Relaxed structures from a DFT study of an adlayer of CH2CHCH2 on Mo(110)

They can include metastable forms and reference structures, such as a clean host or a free molecule. Learned potentials proposed many of the starting structures, and made any amorphous part.

A slab (C3H5Mo64), relaxed in rev-vdW-DF2 with the first 32 atoms held:
72
Lattice="10.9074 0 0 -3.6358 10.2836 0 0 0 25" pbc="T T F"
Mo 0 0 6
Mo 2.727 0 6
Mo 5.454 0 6
Mo 8.181 0 6
Mo -0.909 2.571 6
Mo 1.818 2.571 6
Mo 4.545 2.571 6
Mo 7.272 2.571 6
Mo -1.818 5.142 6
Mo 0.909 5.142 6
Mo 3.636 5.142 6
Mo 6.363 5.142 6
Mo -2.727 7.713 6
Mo 0 7.713 6
Mo 2.727 7.713 6
Mo 5.454 7.713 6
Mo 0.909 1.285 8.226
Mo 3.636 1.285 8.226
Mo 6.363 1.285 8.226
Mo 9.089 1.285 8.226
Mo 0 3.856 8.226
Mo 2.727 3.856 8.226
Mo 5.454 3.856 8.226
Mo 8.181 3.856 8.226
Mo -0.909 6.427 8.226
Mo 1.818 6.427 8.226
Mo 4.545 6.427 8.226
Mo 7.272 6.427 8.226
Mo -1.818 8.998 8.226
Mo 0.909 8.998 8.226
Mo 3.636 8.998 8.226
Mo 6.363 8.998 8.226
Mo -2.71 7.72 10.45
Mo 2.727 0 10.472
Mo 5.453 0.001 10.467
Mo 8.181 -0.001 10.459
Mo 1.823 2.572 10.461
Mo 4.543 2.556 10.451
Mo 7.27 2.562 10.466
Mo 9.996 2.57 10.454
Mo 0.914 5.148 10.457
Mo 3.644 5.139 10.47
Mo 6.364 5.128 10.459
Mo 9.083 5.149 10.473
Mo 0.005 7.712 10.467
Mo 2.724 7.716 10.452
Mo 5.46 7.707 10.47
Mo 7.268 10.28 10.463
Mo 0.918 1.284 12.604
Mo 3.654 1.288 12.603
Mo 6.368 1.299 12.608
Mo 9.098 1.295 12.616
Mo 0.056 3.825 12.598
Mo 8.295 3.822 12.633
Mo 2.723 3.856 12.594
Mo 5.485 3.875 12.629
Mo -0.906 6.407 12.621
Mo 1.812 6.416 12.612
Mo 4.476 6.473 12.611
Mo -1.83 9.006 12.594
Mo 0.908 8.99 12.6
Mo 3.632 9.009 12.602
Mo 6.359 9.021 12.601
Mo 7.244 6.424 12.691
C 5.798 5.55 14.357
C 8.284 5.441 14.485
H 5.7 4.433 14.624
H 8.244 4.319 14.685
H 4.905 6.075 14.791
C 7.053 6.142 14.831
H -1.706 5.838 14.961
H 7.046 6.979 15.532

A slab (C3H5Mo64), relaxed in rev-vdW-DF2 with the first 32 atoms held:
72
Lattice="10.9074 0 0 -3.6358 10.2836 0 0 0 25" pbc="T T F"
Mo 0 0 6
Mo 2.727 0 6
Mo 5.454 0 6
Mo 8.181 0 6
Mo -0.909 2.571 6
Mo 1.818 2.571 6
Mo 4.545 2.571 6
Mo 7.272 2.571 6
Mo -1.818 5.142 6
Mo 0.909 5.142 6
Mo 3.636 5.142 6
Mo 6.363 5.142 6
Mo -2.727 7.713 6
Mo 0 7.713 6
Mo 2.727 7.713 6
Mo 5.454 7.713 6
Mo 0.909 1.285 8.226
Mo 3.636 1.285 8.226
Mo 6.363 1.285 8.226
Mo 9.089 1.285 8.226
Mo 0 3.856 8.226
Mo 2.727 3.856 8.226
Mo 5.454 3.856 8.226
Mo 8.181 3.856 8.226
Mo -0.909 6.427 8.226
Mo 1.818 6.427 8.226
Mo 4.545 6.427 8.226
Mo 7.272 6.427 8.226
Mo -1.818 8.998 8.226
Mo 0.909 8.998 8.226
Mo 3.636 8.998 8.226
Mo 6.363 8.998 8.226
Mo 9.076 5.12 10.445
Mo 0.015 7.733 10.443
Mo 8.179 0.001 10.465
Mo 10.906 0.001 10.455
Mo -0.908 2.567 10.463
Mo 1.817 2.568 10.453
Mo 4.547 2.568 10.472
Mo 7.274 2.56 10.474
Mo 0.897 5.149 10.47
Mo 3.637 5.143 10.453
Mo 6.365 5.139 10.468
Mo -2.711 7.702 10.482
Mo 2.731 7.712 10.459
Mo 5.45 7.715 10.45
Mo -0.91 10.282 10.468
Mo 1.825 10.282 10.479
Mo 0.911 1.285 12.611
Mo 3.632 1.285 12.592
Mo 6.364 1.29 12.619
Mo 9.093 1.294 12.605
Mo 0.062 3.813 12.599
Mo 2.736 3.846 12.614
Mo 5.448 3.853 12.588
Mo 8.238 3.872 12.626
Mo 1.872 6.387 12.597
Mo 4.537 6.424 12.608
Mo 7.215 6.468 12.612
Mo -1.877 9.011 12.627
Mo 0.92 8.954 12.612
Mo 3.633 8.993 12.603
Mo 6.354 9.002 12.603
Mo -0.866 6.4 12.685
C 8.552 5.82 14.407
C -0.925 7.9 14.479
H 7.615 6.441 14.653
H -1.845 8.548 14.688
C -1.116 6.49 14.835
H 8.434 4.814 14.869
H -0.044 8.353 14.971
H -0.444 6.001 15.542

A slab (C3H5Mo64), relaxed in rev-vdW-DF2 with the first 32 atoms held:
72
Lattice="10.9074 0 0 -3.6358 10.2836 0 0 0 25" pbc="T T F"
Mo 0 0 6
Mo 2.727 0 6
Mo 5.454 0 6
Mo 8.181 0 6
Mo -0.909 2.571 6
Mo 1.818 2.571 6
Mo 4.545 2.571 6
Mo 7.272 2.571 6
Mo -1.818 5.142 6
Mo 0.909 5.142 6
Mo 3.636 5.142 6
Mo 6.363 5.142 6
Mo -2.727 7.713 6
Mo 0 7.713 6
Mo 2.727 7.713 6
Mo 5.454 7.713 6
Mo 0.909 1.285 8.226
Mo 3.636 1.285 8.226
Mo 6.363 1.285 8.226
Mo 9.089 1.285 8.226
Mo 0 3.856 8.226
Mo 2.727 3.856 8.226
Mo 5.454 3.856 8.226
Mo 8.181 3.856 8.226
Mo -0.909 6.427 8.226
Mo 1.818 6.427 8.226
Mo 4.545 6.427 8.226
Mo 7.272 6.427 8.226
Mo -1.818 8.998 8.226
Mo 0.909 8.998 8.226
Mo 3.636 8.998 8.226
Mo 6.363 8.998 8.226
Mo 8.193 0.02 10.448
Mo 2.717 7.698 10.437
Mo -0.907 2.567 10.476
Mo 1.822 2.57 10.462
Mo 4.551 2.576 10.461
Mo 7.265 2.582 10.469
Mo 0.893 5.12 10.452
Mo 3.638 5.147 10.465
Mo 6.356 5.149 10.468
Mo 9.086 5.141 10.467
Mo -0.008 7.707 10.467
Mo 5.443 7.715 10.478
Mo 8.178 7.712 10.456
Mo -3.626 10.277 10.451
Mo -0.905 10.28 10.454
Mo 1.835 10.281 10.477
Mo 0.923 1.287 12.604
Mo 3.632 1.297 12.604
Mo 6.338 1.273 12.647
Mo 9.125 1.271 12.57
Mo 2.745 3.845 12.605
Mo -0.007 3.865 12.601
Mo 5.436 3.878 12.612
Mo 8.175 3.86 12.601
Mo -0.907 6.436 12.599
Mo 1.848 6.403 12.593
Mo 7.276 6.425 12.609
Mo -1.825 9.005 12.615
Mo 0.848 9.049 12.619
Mo 6.414 8.989 12.594
Mo 4.556 6.453 12.656
Mo 3.613 9.002 12.672
C 3.07 7.458 14.463
C 2.452 8.816 14.483
C 3.224 10.051 14.636
H 2.256 6.691 14.662
H 1.347 8.86 14.724
H 6.222 0.659 14.854
H 3.858 7.24 15.204
H 4.127 10.051 15.257

A slab (C3H5Mo64), relaxed in rev-vdW-DF2 with the first 32 atoms held:
72
Lattice="10.9074 0 0 -3.6358 10.2836 0 0 0 25" pbc="T T F"
Mo 0 0 6
Mo 2.727 0 6
Mo 5.454 0 6
Mo 8.181 0 6
Mo -0.909 2.571 6
Mo 1.818 2.571 6
Mo 4.545 2.571 6
Mo 7.272 2.571 6
Mo -1.818 5.142 6
Mo 0.909 5.142 6
Mo 3.636 5.142 6
Mo 6.363 5.142 6
Mo -2.727 7.713 6
Mo 0 7.713 6
Mo 2.727 7.713 6
Mo 5.454 7.713 6
Mo 0.909 1.285 8.226
Mo 3.636 1.285 8.226
Mo 6.363 1.285 8.226
Mo 9.089 1.285 8.226
Mo 0 3.856 8.226
Mo 2.727 3.856 8.226
Mo 5.454 3.856 8.226
Mo 8.181 3.856 8.226
Mo -0.909 6.427 8.226
Mo 1.818 6.427 8.226
Mo 4.545 6.427 8.226
Mo 7.272 6.427 8.226
Mo -1.818 8.998 8.226
Mo 0.909 8.998 8.226
Mo 3.636 8.998 8.226
Mo 6.363 8.998 8.226
Mo 0.017 0.011 10.45
Mo -0.893 2.594 10.432
Mo 6.364 5.142 10.442
Mo 2.733 0 10.456
Mo 1.827 2.567 10.469
Mo 4.558 2.558 10.471
Mo 7.277 2.567 10.466
Mo 0.91 5.145 10.464
Mo 3.639 5.136 10.468
Mo 9.083 5.15 10.467
Mo -0.01 7.716 10.465
Mo 2.707 7.702 10.452
Mo 5.452 7.716 10.465
Mo 8.16 7.73 10.484
Mo 1.815 10.28 10.468
Mo 4.554 10.278 10.472
Mo 0.94 1.274 12.585
Mo 3.659 1.277 12.613
Mo 9.088 1.266 12.609
Mo 5.467 3.845 12.611
Mo 0.004 3.851 12.589
Mo 2.713 3.863 12.603
Mo 8.163 3.9 12.581
Mo -0.895 6.417 12.611
Mo 1.786 6.424 12.598
Mo 4.572 6.36 12.569
Mo 7.253 6.426 12.601
Mo -1.835 9.007 12.599
Mo 0.885 9.002 12.61
Mo 3.593 8.953 12.585
Mo 6.372 1.32 12.68
Mo 6.292 9.026 12.754
C 8.01 1.221 14.561
C 4.938 9.026 14.573
C 8.984 0.132 14.747
H 3.818 8.865 14.688
H 6.942 0.895 14.751
H 8.215 2.121 15.153
H 5.428 8.273 15.205
H 9.844 0.337 15.39

A slab (C6H10Mo64), relaxed in rev-vdW-DF2 with the first 32 atoms held:
80
Lattice="10.9074 0 0 -3.6358 10.2836 0 0 0 25" pbc="T T F"
Mo 0 0 6
Mo 2.727 0 6
Mo 5.454 0 6
Mo 8.181 0 6
Mo -0.909 2.571 6
Mo 1.818 2.571 6
Mo 4.545 2.571 6
Mo 7.272 2.571 6
Mo -1.818 5.142 6
Mo 0.909 5.142 6
Mo 3.636 5.142 6
Mo 6.363 5.142 6
Mo -2.727 7.713 6
Mo 0 7.713 6
Mo 2.727 7.713 6
Mo 5.454 7.713 6
Mo 0.909 1.285 8.226
Mo 3.636 1.285 8.226
Mo 6.363 1.285 8.226
Mo 9.089 1.285 8.226
Mo 0 3.856 8.226
Mo 2.727 3.856 8.226
Mo 5.454 3.856 8.226
Mo 8.181 3.856 8.226
Mo -0.909 6.427 8.226
Mo 1.818 6.427 8.226
Mo 4.545 6.427 8.226
Mo 7.272 6.427 8.226
Mo -1.818 8.998 8.226
Mo 0.909 8.998 8.226
Mo 3.636 8.998 8.226
Mo 6.363 8.998 8.226
Mo -0.896 2.575 10.442
Mo 4.543 2.561 10.444
Mo -2.714 7.718 10.442
Mo 2.724 7.702 10.445
Mo 2.734 0.006 10.466
Mo 10.899 0.005 10.47
Mo 1.83 2.569 10.468
Mo 7.277 2.556 10.477
Mo 0.915 5.147 10.465
Mo 3.643 5.141 10.476
Mo 6.367 5.131 10.46
Mo 9.081 5.146 10.47
Mo 0.012 7.711 10.468
Mo 5.459 7.698 10.477
Mo 1.825 10.282 10.476
Mo 4.549 10.272 10.46
Mo 0.922 1.266 12.627
Mo 3.645 1.278 12.617
Mo 6.307 1.334 12.614
Mo 0.041 3.83 12.585
Mo 2.719 3.847 12.598
Mo 5.472 3.89 12.633
Mo 8.29 3.857 12.624
Mo -0.896 6.408 12.627
Mo 1.828 6.421 12.617
Mo 4.489 6.475 12.614
Mo -1.776 8.972 12.585
Mo 0.902 8.991 12.599
Mo 3.654 9.033 12.634
Mo 6.472 8.999 12.623
Mo 9.066 1.288 12.72
Mo 7.249 6.431 12.72
C 7.622 0.411 14.379
C 5.803 5.553 14.38
C 10.11 0.291 14.51
C 8.292 5.433 14.51
H 5.7 4.432 14.63
H 3.883 9.573 14.63
H 8.25 4.308 14.688
H 6.434 9.45 14.689
H 6.731 0.933 14.816
H 4.912 6.075 14.817
C 8.881 0.99 14.861
C 7.062 6.131 14.861
H 0.122 0.683 14.984
H -1.696 5.823 14.985
H 8.877 1.817 15.573
H 7.06 6.958 15.574

A slab (C6H10Mo64), relaxed in rev-vdW-DF2 with the first 32 atoms held:
80
Lattice="10.9074 0 0 -3.6358 10.2836 0 0 0 25" pbc="T T F"
Mo 0 0 6
Mo 2.727 0 6
Mo 5.454 0 6
Mo 8.181 0 6
Mo -0.909 2.571 6
Mo 1.818 2.571 6
Mo 4.545 2.571 6
Mo 7.272 2.571 6
Mo -1.818 5.142 6
Mo 0.909 5.142 6
Mo 3.636 5.142 6
Mo 6.363 5.142 6
Mo -2.727 7.713 6
Mo 0 7.713 6
Mo 2.727 7.713 6
Mo 5.454 7.713 6
Mo 0.909 1.285 8.226
Mo 3.636 1.285 8.226
Mo 6.363 1.285 8.226
Mo 9.089 1.285 8.226
Mo 0 3.856 8.226
Mo 2.727 3.856 8.226
Mo 5.454 3.856 8.226
Mo 8.181 3.856 8.226
Mo -0.909 6.427 8.226
Mo 1.818 6.427 8.226
Mo 4.545 6.427 8.226
Mo 7.272 6.427 8.226
Mo -1.818 8.998 8.226
Mo 0.909 8.998 8.226
Mo 3.636 8.998 8.226
Mo 6.363 8.998 8.226
Mo -0.909 2.571 10.448
Mo 4.545 2.571 10.439
Mo -2.727 7.713 10.434
Mo 2.727 7.713 10.444
Mo 2.73 0.016 10.464
Mo 5.445 0.006 10.473
Mo 1.829 2.58 10.464
Mo 7.26 2.561 10.464
Mo 0.913 5.149 10.452
Mo 3.645 5.136 10.473
Mo 6.359 5.126 10.464
Mo 9.081 5.155 10.475
Mo -0.006 7.72 10.475
Mo 5.46 7.705 10.475
Mo -3.628 10.27 10.475
Mo 4.54 10.276 10.452
Mo 0.81 1.32 12.636
Mo 3.628 1.269 12.635
Mo 6.376 1.298 12.608
Mo 9.045 1.323 12.612
Mo 0.045 3.819 12.612
Mo 2.714 3.844 12.608
Mo 8.28 3.822 12.636
Mo 5.461 3.873 12.635
Mo -0.898 6.379 12.622
Mo 1.814 6.404 12.611
Mo 4.482 6.477 12.609
Mo 0.972 8.949 12.609
Mo 3.64 9.022 12.611
Mo 6.352 9.046 12.622
Mo 7.251 6.424 12.686
Mo -1.797 9.002 12.686
C 5.803 5.556 14.356
C -0.349 9.87 14.356
C 8.29 5.442 14.48
C -2.836 9.984 14.48
H 3.384 0.703 14.629
H 5.706 4.439 14.629
H 0.843 0.82 14.695
H 8.247 4.323 14.695
H 4.913 6.083 14.792
C 7.061 6.153 14.822
C -1.607 9.273 14.822
H 0.541 9.343 14.792
H -1.695 5.837 14.952
H 7.149 9.589 14.953
H 7.052 6.98 15.537
H -1.598 8.446 15.536

A slab (C6H10Mo64), relaxed in rev-vdW-DF2 with the first 32 atoms held:
80
Lattice="10.9074 0 0 -3.6358 10.2836 0 0 0 25" pbc="T T F"
Mo 0 0 6
Mo 2.727 0 6
Mo 5.454 0 6
Mo 8.181 0 6
Mo -0.909 2.571 6
Mo 1.818 2.571 6
Mo 4.545 2.571 6
Mo 7.272 2.571 6
Mo -1.818 5.142 6
Mo 0.909 5.142 6
Mo 3.636 5.142 6
Mo 6.363 5.142 6
Mo -2.727 7.713 6
Mo 0 7.713 6
Mo 2.727 7.713 6
Mo 5.454 7.713 6
Mo 0.909 1.285 8.226
Mo 3.636 1.285 8.226
Mo 6.363 1.285 8.226
Mo 9.089 1.285 8.226
Mo 0 3.856 8.226
Mo 2.727 3.856 8.226
Mo 5.454 3.856 8.226
Mo 8.181 3.856 8.226
Mo -0.909 6.427 8.226
Mo 1.818 6.427 8.226
Mo 4.545 6.427 8.226
Mo 7.272 6.427 8.226
Mo -1.818 8.998 8.226
Mo 0.909 8.998 8.226
Mo 3.636 8.998 8.226
Mo 6.363 8.998 8.226
Mo 2.733 0.016 10.452
Mo -0.913 2.586 10.463
Mo 1.819 2.58 10.462
Mo 4.551 2.567 10.479
Mo 7.268 2.561 10.452
Mo 0.916 5.139 10.459
Mo 3.633 5.148 10.456
Mo 6.361 5.128 10.464
Mo -1.81 5.153 10.46
Mo -0.004 7.718 10.482
Mo 2.726 7.713 10.464
Mo 5.449 7.708 10.466
Mo 8.167 7.709 10.467
Mo -3.63 10.279 10.463
Mo 1.816 10.264 10.456
Mo 4.541 10.27 10.451
Mo 0.951 1.253 12.614
Mo 3.639 1.277 12.593
Mo 6.386 1.309 12.633
Mo 9.144 1.295 12.614
Mo 0.005 3.822 12.631
Mo 2.712 3.846 12.614
Mo 5.388 3.915 12.609
Mo -0.862 6.382 12.6
Mo 1.831 6.421 12.604
Mo 4.544 6.45 12.614
Mo 7.273 6.478 12.632
Mo 0.945 9.002 12.609
Mo 3.655 9.019 12.623
Mo 8.147 3.853 12.694
Mo -1.791 8.967 12.708
Mo 6.313 9.108 12.651
C 6.695 3 14.356
C -2.151 7.29 14.366
C 9.179 2.863 14.492
C -3.062 9.601 14.514
H 6.585 1.886 14.63
H 7.732 6.836 14.633
H 9.116 1.743 14.692
H 6.8 9.192 14.711
H 5.805 3.536 14.785
C 7.957 3.587 14.828
H -1.358 6.612 14.786
C -1.996 8.666 14.848
H 0.652 0.313 14.989
H -0.803 3.249 14.963
H 7.955 4.411 15.546
H -1.201 8.925 15.55

A slab (C6H10Mo64), relaxed in rev-vdW-DF2 with the first 32 atoms held:
80
Lattice="10.9074 0 0 -3.6358 10.2836 0 0 0 25" pbc="T T F"
Mo 0 0 6
Mo 2.727 0 6
Mo 5.454 0 6
Mo 8.181 0 6
Mo -0.909 2.571 6
Mo 1.818 2.571 6
Mo 4.545 2.571 6
Mo 7.272 2.571 6
Mo -1.818 5.142 6
Mo 0.909 5.142 6
Mo 3.636 5.142 6
Mo 6.363 5.142 6
Mo -2.727 7.713 6
Mo 0 7.713 6
Mo 2.727 7.713 6
Mo 5.454 7.713 6
Mo 0.909 1.285 8.226
Mo 3.636 1.285 8.226
Mo 6.363 1.285 8.226
Mo 9.089 1.285 8.226
Mo 0 3.856 8.226
Mo 2.727 3.856 8.226
Mo 5.454 3.856 8.226
Mo 8.181 3.856 8.226
Mo -0.909 6.427 8.226
Mo 1.818 6.427 8.226
Mo 4.545 6.427 8.226
Mo 7.272 6.427 8.226
Mo -1.818 8.998 8.226
Mo 0.909 8.998 8.226
Mo 3.636 8.998 8.226
Mo 6.363 8.998 8.226
Mo 8.178 0.024 10.45
Mo 2.726 0.001 10.46
Mo 5.463 0 10.478
Mo 1.823 2.573 10.452
Mo 4.551 2.579 10.462
Mo 7.255 2.571 10.458
Mo 9.992 2.576 10.479
Mo 0.887 5.143 10.463
Mo 3.63 5.148 10.466
Mo 6.361 5.134 10.457
Mo 9.078 5.137 10.463
Mo -2.715 7.707 10.47
Mo -0.006 7.722 10.451
Mo 2.709 7.709 10.459
Mo 5.445 7.71 10.463
Mo -3.634 10.282 10.458
Mo 0.899 1.28 12.619
Mo 3.576 1.321 12.6
Mo 6.342 1.296 12.624
Mo 9.096 1.272 12.592
Mo 0.061 3.82 12.608
Mo 2.744 3.852 12.599
Mo 5.45 3.86 12.62
Mo 8.182 3.887 12.631
Mo 4.605 6.394 12.616
Mo 1.846 6.462 12.634
Mo 7.23 6.521 12.636
Mo -1.836 9 12.639
Mo 6.34 9.04 12.59
Mo 0.853 9.076 12.617
Mo -0.889 6.404 12.707
Mo 3.632 8.98 12.7
C -1.239 4.745 14.361
C 3.307 7.336 14.381
C -2.164 7.057 14.498
C 2.354 9.637 14.487
H 8.649 4.278 14.627
H 2.289 6.859 14.636
H 7.695 6.651 14.695
H 1.308 9.223 14.678
H -0.445 4.076 14.789
C -1.096 6.125 14.842
H 4.102 6.679 14.819
C 3.429 8.72 14.844
H 6.05 0.356 14.955
H -2.093 8.053 14.976
H 4.219 9.008 15.54
H -0.316 6.385 15.562

A slab (C12H20Mo64), relaxed in rev-vdW-DF2 with the first 32 atoms held:
96
Lattice="10.9074 0 0 -3.6358 10.2836 0 0 0 25" pbc="T T F"
Mo 0 0 6
Mo 2.727 0 6
Mo 5.454 0 6
Mo 8.181 0 6
Mo -0.909 2.571 6
Mo 1.818 2.571 6
Mo 4.545 2.571 6
Mo 7.272 2.571 6
Mo -1.818 5.142 6
Mo 0.909 5.142 6
Mo 3.636 5.142 6
Mo 6.363 5.142 6
Mo -2.727 7.713 6
Mo 0 7.713 6
Mo 2.727 7.713 6
Mo 5.454 7.713 6
Mo 0.909 1.285 8.226
Mo 3.636 1.285 8.226
Mo 6.363 1.285 8.226
Mo 9.089 1.285 8.226
Mo 0 3.856 8.226
Mo 2.727 3.856 8.226
Mo 5.454 3.856 8.226
Mo 8.181 3.856 8.226
Mo -0.909 6.427 8.226
Mo 1.818 6.427 8.226
Mo 4.545 6.427 8.226
Mo 7.272 6.427 8.226
Mo -1.818 8.998 8.226
Mo 0.909 8.998 8.226
Mo 3.636 8.998 8.226
Mo 6.363 8.998 8.226
Mo 1.831 2.579 10.443
Mo 7.284 2.578 10.443
Mo 0.013 7.72 10.443
Mo 5.466 7.72 10.443
Mo 2.71 0.01 10.486
Mo 8.164 0.01 10.486
Mo -0.88 2.553 10.482
Mo 4.574 2.553 10.482
Mo 3.637 5.122 10.464
Mo 9.09 5.122 10.463
Mo 0.893 5.152 10.486
Mo 6.347 5.152 10.486
Mo -2.698 7.695 10.482
Mo 2.756 7.695 10.482
Mo 1.819 10.263 10.464
Mo 7.272 10.263 10.464
Mo 3.616 1.272 12.599
Mo 9.069 1.273 12.599
Mo 0.017 3.785 12.631
Mo 2.8 3.836 12.611
Mo 5.471 3.785 12.631
Mo 8.254 3.836 12.611
Mo 1.797 6.414 12.599
Mo 7.251 6.414 12.599
Mo -1.801 8.926 12.631
Mo 3.652 8.926 12.631
Mo 0.982 8.978 12.611
Mo 6.436 8.978 12.611
Mo 0.963 1.259 12.77
Mo 6.418 1.259 12.769
Mo -0.855 6.401 12.77
Mo 4.6 6.401 12.768
C 4.812 0.565 14.423
C 10.265 0.563 14.422
C 2.993 5.704 14.422
C 8.446 5.705 14.424
C 0.692 2.683 14.627
C 6.147 2.684 14.627
C -1.126 7.825 14.627
C 4.328 7.823 14.627
H 3.844 1.149 14.656
H 9.296 1.147 14.655
H -0.275 3.269 14.74
H 5.181 3.27 14.741
H 2.026 6.29 14.655
H 7.479 6.29 14.657
H -2.093 8.411 14.742
H 3.362 8.41 14.74
C 0.555 1.26 14.912
C 6.01 1.26 14.913
H 2.898 4.688 14.865
H 8.352 4.69 14.867
C -1.263 6.401 14.913
C 4.191 6.4 14.912
H 1.08 9.833 14.867
H 6.533 9.832 14.865
H 1.514 3.156 15.176
H 6.971 3.156 15.175
H -0.303 8.298 15.176
H 5.151 8.295 15.176
H 1.208 0.778 15.644
H 6.663 0.778 15.644
H -0.61 5.919 15.643
H 4.844 5.917 15.643

A slab (C12H20Mo64), relaxed in rev-vdW-DF2 with the first 32 atoms held:
96
Lattice="10.9074 0 0 -3.6358 10.2836 0 0 0 25" pbc="T T F"
Mo 0 0 6
Mo 2.727 0 6
Mo 5.454 0 6
Mo 8.181 0 6
Mo -0.909 2.571 6
Mo 1.818 2.571 6
Mo 4.545 2.571 6
Mo 7.272 2.571 6
Mo -1.818 5.142 6
Mo 0.909 5.142 6
Mo 3.636 5.142 6
Mo 6.363 5.142 6
Mo -2.727 7.713 6
Mo 0 7.713 6
Mo 2.727 7.713 6
Mo 5.454 7.713 6
Mo 0.909 1.285 8.226
Mo 3.636 1.285 8.226
Mo 6.363 1.285 8.226
Mo 9.089 1.285 8.226
Mo 0 3.856 8.226
Mo 2.727 3.856 8.226
Mo 5.454 3.856 8.226
Mo 8.181 3.856 8.226
Mo -0.909 6.427 8.226
Mo 1.818 6.427 8.226
Mo 4.545 6.427 8.226
Mo 7.272 6.427 8.226
Mo -1.818 8.998 8.226
Mo 0.909 8.998 8.226
Mo 3.636 8.998 8.226
Mo 6.363 8.998 8.226
Mo 5.436 0.032 10.473
Mo 8.174 0.006 10.456
Mo 1.834 2.556 10.482
Mo 4.555 2.582 10.464
Mo 7.262 2.56 10.464
Mo 9.982 2.586 10.482
Mo 0.902 5.148 10.456
Mo 3.643 5.136 10.456
Mo 6.38 5.11 10.473
Mo 9.072 5.174 10.473
Mo -2.717 7.723 10.464
Mo -0.01 7.702 10.464
Mo 2.711 7.727 10.482
Mo 5.47 7.698 10.482
Mo -3.629 10.278 10.456
Mo -0.892 10.252 10.473
Mo 9.131 1.248 12.606
Mo 0.9 1.326 12.637
Mo 6.389 1.315 12.603
Mo 0.009 3.816 12.637
Mo 5.427 3.827 12.603
Mo 2.685 3.894 12.606
Mo 1.859 6.39 12.606
Mo -0.882 6.457 12.603
Mo 4.536 6.468 12.637
Mo -1.845 8.969 12.603
Mo 3.645 8.958 12.638
Mo 6.321 9.035 12.606
Mo 3.609 1.272 12.76
Mo 8.207 3.87 12.759
Mo 7.245 6.414 12.759
Mo 0.936 9.011 12.76
C 8.079 2.17 14.433
C 3.738 2.973 14.433
C 0.806 7.311 14.433
C 7.374 8.115 14.432
C 2.203 0.994 14.606
C -1.294 4.149 14.606
C 5.839 6.136 14.606
C 2.341 9.29 14.606
H 8.958 1.464 14.669
H 2.858 3.679 14.668
H 1.686 6.605 14.669
H 6.495 8.821 14.669
H 1.315 1.68 14.767
H -0.407 3.463 14.769
H 4.951 6.822 14.767
H 3.229 8.604 14.768
C 3.498 1.602 14.9
H 7.157 1.739 14.877
H 4.66 3.404 14.877
C 8.318 3.541 14.9
C 7.134 6.744 14.9
H -0.116 6.88 14.877
H -2.611 8.545 14.877
C 1.046 8.682 14.9
H 2.052 0.038 15.123
H -1.144 5.105 15.122
H 5.689 5.18 15.122
H 2.492 10.246 15.123
H 4.17 1.148 15.633
H 7.646 3.995 15.633
H 7.806 6.29 15.633
H 0.374 9.136 15.633

A slab (C12H20Mo64), relaxed in rev-vdW-DF2 with the first 32 atoms held:
96
Lattice="10.9074 0 0 -3.6358 10.2836 0 0 0 25" pbc="T T F"
Mo 0 0 6
Mo 2.727 0 6
Mo 5.454 0 6
Mo 8.181 0 6
Mo -0.909 2.571 6
Mo 1.818 2.571 6
Mo 4.545 2.571 6
Mo 7.272 2.571 6
Mo -1.818 5.142 6
Mo 0.909 5.142 6
Mo 3.636 5.142 6
Mo 6.363 5.142 6
Mo -2.727 7.713 6
Mo 0 7.713 6
Mo 2.727 7.713 6
Mo 5.454 7.713 6
Mo 0.909 1.285 8.226
Mo 3.636 1.285 8.226
Mo 6.363 1.285 8.226
Mo 9.089 1.285 8.226
Mo 0 3.856 8.226
Mo 2.727 3.856 8.226
Mo 5.454 3.856 8.226
Mo 8.181 3.856 8.226
Mo -0.909 6.427 8.226
Mo 1.818 6.427 8.226
Mo 4.545 6.427 8.226
Mo 7.272 6.427 8.226
Mo -1.818 8.998 8.226
Mo 0.909 8.998 8.226
Mo 3.636 8.998 8.226
Mo 6.363 8.998 8.226
Mo 1.832 2.582 10.441
Mo 7.265 2.553 10.441
Mo -0.007 7.694 10.441
Mo 5.468 7.724 10.441
Mo 5.473 0.004 10.467
Mo 8.19 -0.001 10.459
Mo -0.902 2.577 10.506
Mo 4.548 2.561 10.459
Mo -1.798 5.145 10.467
Mo 0.918 5.141 10.459
Mo 3.638 5.121 10.467
Mo 6.359 5.133 10.506
Mo -2.723 7.703 10.459
Mo 2.734 7.719 10.506
Mo -0.912 10.274 10.506
Mo 7.274 10.263 10.467
Mo 6.389 1.199 12.627
Mo 3.648 1.324 12.6
Mo 9.056 1.26 12.6
Mo 0.023 3.802 12.626
Mo 2.816 3.859 12.626
Mo 5.511 3.85 12.624
Mo -0.883 6.341 12.627
Mo 1.784 6.401 12.6
Mo 7.284 6.466 12.6
Mo 3.659 8.944 12.626
Mo -1.76 8.992 12.624
Mo 6.452 9.001 12.626
Mo 0.968 1.296 12.762
Mo 8.189 3.797 12.762
Mo 4.603 6.438 12.762
Mo 0.918 8.938 12.762
C 4.702 0.387 14.413
C 10.288 0.572 14.41
C 8.338 5.529 14.413
C 3.016 5.714 14.41
C 0.695 2.715 14.617
C 6.758 3.571 14.613
C 4.331 7.856 14.617
C -0.514 8.713 14.613
H 3.849 1.125 14.658
H 9.308 1.128 14.656
H -0.262 3.302 14.741
H 5.882 4.276 14.738
H 2.036 6.27 14.656
H 7.485 6.267 14.658
H 3.374 8.444 14.741
H -1.39 9.418 14.738
H 5.641 0.788 14.859
C 0.572 1.287 14.9
C 8.061 4.167 14.901
H 2.952 4.694 14.853
H -1.631 5.93 14.859
C 4.208 6.429 14.9
C 0.789 9.309 14.901
H 6.588 9.835 14.853
H 6.594 2.631 15.153
H 1.525 3.185 15.158
H -0.678 7.773 15.153
H 5.161 8.326 15.158
H 1.213 0.825 15.655
H 8.709 3.716 15.656
H 4.849 5.966 15.654
H 1.436 8.858 15.657
